Relaxed structures from a DFT study of the aqueous cleavage of the Ge-Ge bond of GeH3-GeH3 (a cluster model of germanium) by HF2⁻; 3 further explicit waters

They can include metastable forms and fragments. Learned potentials proposed many of the starting structures.

The reactants' complex (2 F, 2 Ge, 13 H and 3 O atoms, charge -1, singlet), relaxed in B3LYP-D4 in a continuum of water:
20
pbc="F F F"
Ge 2.011 0.632 0.135
Ge 0.838 2.106 1.678
F -0.305 -1.85 -2.918
F -1.57 0.038 -2.673
O -1.001 -1.315 1.363
O 0.201 -3.03 -0.501
O -2.171 0.633 -0.174
H 3.216 1.368 -0.49
H 1.082 0.177 -1.003
H 2.54 -0.617 0.869
H 1.828 3.031 2.416
H 0.062 1.293 2.735
H -0.175 2.989 0.918
H -0.919 -0.926 -2.802
H -0.346 -0.875 1.926
H -1.405 -0.582 0.833
H 0.028 -2.603 -1.368
H -0.196 -2.419 0.159
H -1.788 1.503 0.017
H -1.93 0.446 -1.118

The products' complex (2 F, 2 Ge, 13 H and 3 O atoms, charge -1, singlet), relaxed in B3LYP-D4 in a continuum of water:
20
pbc="F F F"
Ge -1.123 -0.646 2.135
Ge 1.11 2.262 0.186
F -1.437 0.265 3.792
F -0.782 -1.643 0.319
O 1.708 -1.597 -0.571
O -1.816 -0.492 -1.825
O 0.731 -0.658 -3.055
H 0.379 -0.345 2.146
H -2.073 0.263 1.35
H -1.628 -1.99 2.67
H 1.634 3.464 -0.621
H 0.545 2.755 1.53
H 2.27 1.286 0.451
H -1.471 -0.914 -0.997
H 0.795 -1.624 -0.189
H 2.131 -0.84 -0.138
H -1.969 0.433 -1.581
H -0.195 -0.545 -2.744
H 0.004 1.552 -0.609
H 1.187 -0.985 -2.249

An intermediate (2 F, 2 Ge, 13 H and 3 O atoms, charge -1, singlet), relaxed in B3LYP-D4 in a continuum of water:
20
pbc="F F F"
Ge 1.229 -1.402 -0.04
Ge 0.187 -0.061 -3.08
F 1.473 -1.559 1.825
F 0.642 2.374 1.475
O -0.058 0.465 2.767
O -1.275 1.781 -0.527
O -2.304 0.033 1.321
H -0.274 -1.663 -0.069
H 2.158 -2.531 -0.488
H 1.728 0.033 -0.181
H -0.309 -1.155 -4.142
H 0.926 -1.203 -2.169
H 1.543 0.258 -3.873
H 0.374 1.557 2.045
H 0.54 -0.289 2.557
H -0.92 0.232 2.325
H -0.878 1.314 -1.303
H -0.515 2.06 0.021
H -2.268 -0.864 0.954
H -2 0.62 0.582

An intermediate (2 F, 2 Ge, 13 H and 3 O atoms, charge -1, singlet), relaxed in B3LYP-D4 in a continuum of water:
20
pbc="F F F"
Ge 1.915 -0.672 0.375
Ge -2.222 0.776 1.558
F 2.475 0.932 1.211
F 0.041 1.636 -1.963
O -1.063 -0.94 -1.721
O 0.378 2.461 0.281
O 0.937 -2.534 -0.754
H 0.5 -0.637 0.939
H 2.196 -0.202 -1.049
H 2.914 -1.645 1.002
H -2.099 -0.24 2.789
H -2.6 -0.384 0.506
H -3.752 1.149 1.855
H 0.212 1.989 -1.01
H -1.637 -0.801 -0.943
H -0.647 -0.064 -1.858
H 1.175 2.043 0.68
H -0.399 2.057 0.775
H 1.49 -2.868 -1.479
H 0.185 -2.056 -1.193
